Relaxed structures from a DFT study of RuZn3 (I4/mmm)

They can include metastable forms and reference structures, such as a clean host or a free molecule. Learned potentials proposed many of the starting structures, and made any amorphous part.

A crystal (RuZn3), relaxed in rev-vdW-DF2:
{"group": "I4/mmm", "cell": {"a": 3.763, "c": 15.493}, "sites": [["Ru", "4e", 0, 0, 0.1172], ["Zn", "4c", 0, 0.5, 0], ["Zn", "4d", 0, 0.5, 0.25], ["Zn", "4e", 0, 0, 0.3709]]}
